Relaxed surfaces of UIrSi (Pnma)

Miller indices refer to the conventional cell with roughly a = 6.9 Å, b = 4.3 Å, c = 7.4 Å. A slab's termination, or an adsorbate's site, needn't be the most stable one. Unless it was free, the lattice is the bulk crystal's, which may come from another functional.

A (101) slab (16 Ir, 16 Si and 16 U atoms), relaxed in r2SCAN:
48
Lattice="8.5214 0 0 0.0098 10.1717 0 0 0 23.6027" pbc="T T F"
U 1.084 3.367 7.717
U 5.345 3.367 7.717
Si 3.212 1.408 7.783
Si 7.473 1.408 7.783
U 3.22 8.501 7.804
U 7.481 8.501 7.804
Ir 1.095 6.481 8.25
Ir 5.356 6.481 8.25
Ir 1.079 0.259 8.403
Ir 5.34 0.259 8.403
Si 3.222 5.446 8.429
Si 7.482 5.446 8.429
Ir 3.21 3.349 9.679
Ir 7.47 3.349 9.679
Si 1.092 8.433 9.839
Si 5.353 8.433 9.839
U 3.211 0.481 10.581
U 7.472 0.481 10.581
Si 1.083 2.677 10.733
Si 5.344 2.677 10.733
U 1.075 5.615 10.8
U 5.336 5.615 10.8
Ir 3.221 7.917 11.014
Ir 7.481 7.917 11.014
Ir 1.069 1.061 12.589
Ir 5.33 1.061 12.589
U 3.215 3.363 12.803
U 7.475 3.363 12.803
Si 3.207 6.301 12.869
Si 7.468 6.301 12.869
U 1.079 8.497 13.022
U 5.34 8.497 13.022
Si 3.198 0.545 13.763
Si 7.459 0.545 13.763
Ir 1.08 5.629 13.924
Ir 5.341 5.629 13.924
Si 1.068 3.532 15.174
Si 5.329 3.532 15.174
Ir 3.211 8.719 15.199
Ir 7.472 8.719 15.199
Ir 3.195 2.497 15.353
Ir 7.455 2.497 15.353
U 1.07 0.477 15.798
U 5.33 0.477 15.798
Si 1.078 7.57 15.819
Si 5.338 7.57 15.819
U 3.206 5.611 15.885
U 7.466 5.611 15.885

A (101) slab with CO added as an adsorbate (1 C, 16 Ir, 1 O, 16 Si and 16 U atoms, net moment 0.1 μB), relaxed in r2SCAN with the first 24 atoms held:
50
Lattice="8.5214 0 0 0.0098 10.1717 0 0 0 23.6027" pbc="T T F"
Si 3.212 1.408 6.533
Si 7.473 1.408 6.533
U 1.084 3.367 6.467
U 5.345 3.367 6.467
U 3.22 8.501 6.554
U 7.481 8.501 6.554
Ir 1.095 6.481 7
Ir 5.356 6.481 7
Ir 1.079 0.259 7.153
Ir 5.34 0.259 7.153
Si 3.222 5.446 7.179
Si 7.482 5.446 7.179
Ir 3.21 3.349 8.429
Ir 7.47 3.349 8.429
Si 1.092 8.433 8.589
Si 5.353 8.433 8.589
U 3.211 0.481 9.331
U 7.472 0.481 9.331
Si 1.083 2.677 9.483
Si 5.344 2.677 9.483
U 1.075 5.615 9.55
U 5.336 5.615 9.55
Ir 3.221 7.917 9.764
Ir 7.481 7.917 9.764
Ir 1.07 1.057 11.331
Ir 5.338 1.059 11.34
U 3.207 3.396 11.494
U 7.47 3.408 11.551
Si 3.173 6.329 11.664
Si 7.514 6.355 11.672
U 1.086 8.519 11.746
U 5.342 8.495 11.717
Si 3.204 0.529 12.492
Si 7.468 0.544 12.509
Ir 5.362 5.632 12.513
Ir 1.075 5.678 12.732
Si 1.09 3.564 13.903
Ir 3.242 8.695 13.936
Ir 7.476 8.678 13.916
Ir 3.224 2.488 14.004
Ir 7.462 2.505 14.044
Si 5.336 3.597 13.965
U 1.089 0.461 14.535
U 5.346 0.49 14.525
Si 1.085 7.53 14.518
Si 5.358 7.595 14.479
U 3.322 5.598 14.748
U 7.328 5.586 14.749
C 5.441 5.47 16.138
O 4.445 5.391 16.861

A (101) slab with CO added as an adsorbate (1 C, 16 Ir, 1 O, 16 Si and 16 U atoms, net moment 0.3 μB), relaxed in r2SCAN with the first 24 atoms held:
50
Lattice="8.5214 0 0 0.0098 10.1717 0 0 0 23.6027" pbc="T T F"
Si 3.212 1.408 6.533
Si 7.473 1.408 6.533
U 1.084 3.367 6.467
U 5.345 3.367 6.467
U 3.22 8.501 6.554
U 7.481 8.501 6.554
Ir 1.095 6.481 7
Ir 5.356 6.481 7
Ir 1.079 0.259 7.153
Ir 5.34 0.259 7.153
Si 3.222 5.446 7.179
Si 7.482 5.446 7.179
Ir 3.21 3.349 8.429
Ir 7.47 3.349 8.429
Si 1.092 8.433 8.589
Si 5.353 8.433 8.589
U 3.211 0.481 9.331
U 7.472 0.481 9.331
Si 1.083 2.677 9.483
Si 5.344 2.677 9.483
U 1.075 5.615 9.55
U 5.336 5.615 9.55
Ir 3.221 7.917 9.764
Ir 7.481 7.917 9.764
Ir 1.076 1.086 11.377
Ir 5.33 1.084 11.391
U 3.209 3.398 11.419
U 7.435 3.386 11.485
Si 7.473 6.287 11.603
Si 3.206 6.342 11.652
U 1.034 8.509 11.76
U 5.384 8.508 11.751
Si 3.192 0.479 12.469
Si 7.489 0.648 12.609
Ir 5.352 5.658 12.643
Ir 1.067 5.676 12.671
Si 1.025 3.443 13.614
Si 5.359 3.483 13.717
Ir 3.2 2.465 13.933
Ir 3.228 8.639 13.895
Ir 7.48 8.704 13.909
U 5.305 0.434 14.541
Ir 7.468 2.508 14.48
Si 1.072 7.511 14.532
Si 5.359 7.514 14.528
U 1.157 0.388 14.637
U 3.205 5.528 14.614
U 7.469 5.524 14.64
C 7.975 1.911 16.154
O 0.121 1.319 16.959

A (101) slab (16 Ir, 16 Si and 16 U atoms), relaxed in r2SCAN with the first 24 atoms held:
48
Lattice="8.5214 0 0 0.0098 10.1717 0 0 0 23.6027" pbc="T T F"
Si 3.212 1.408 6.533
Si 7.473 1.408 6.533
U 1.084 3.367 6.467
U 5.345 3.367 6.467
U 3.22 8.501 6.554
U 7.481 8.501 6.554
Ir 1.095 6.481 7
Ir 5.356 6.481 7
Ir 1.079 0.259 7.153
Ir 5.34 0.259 7.153
Si 3.222 5.446 7.179
Si 7.482 5.446 7.179
Ir 3.21 3.349 8.429
Ir 7.47 3.349 8.429
Si 1.092 8.433 8.589
Si 5.353 8.433 8.589
U 3.211 0.481 9.331
U 7.472 0.481 9.331
Si 1.083 2.677 9.483
Si 5.344 2.677 9.483
U 1.075 5.615 9.55
U 5.336 5.615 9.55
Ir 3.221 7.917 9.764
Ir 7.481 7.917 9.764
Ir 1.061 1.048 11.34
Ir 5.323 1.048 11.339
U 3.203 3.387 11.469
U 7.467 3.386 11.469
Si 3.213 6.295 11.604
Si 7.472 6.295 11.604
U 1.077 8.505 11.777
U 5.338 8.505 11.776
Si 3.194 0.563 12.506
Si 7.454 0.563 12.507
Ir 1.083 5.726 12.692
Ir 5.343 5.727 12.693
Si 1.094 3.585 13.84
Si 5.354 3.586 13.839
Ir 3.213 8.769 13.976
Ir 7.474 8.769 13.976
Ir 3.227 2.54 14.051
Ir 7.488 2.54 14.054
U 1.075 0.531 14.536
U 5.333 0.533 14.535
U 7.476 5.648 14.639
U 3.216 5.65 14.639
Si 1.08 7.617 14.588
Si 5.343 7.619 14.587
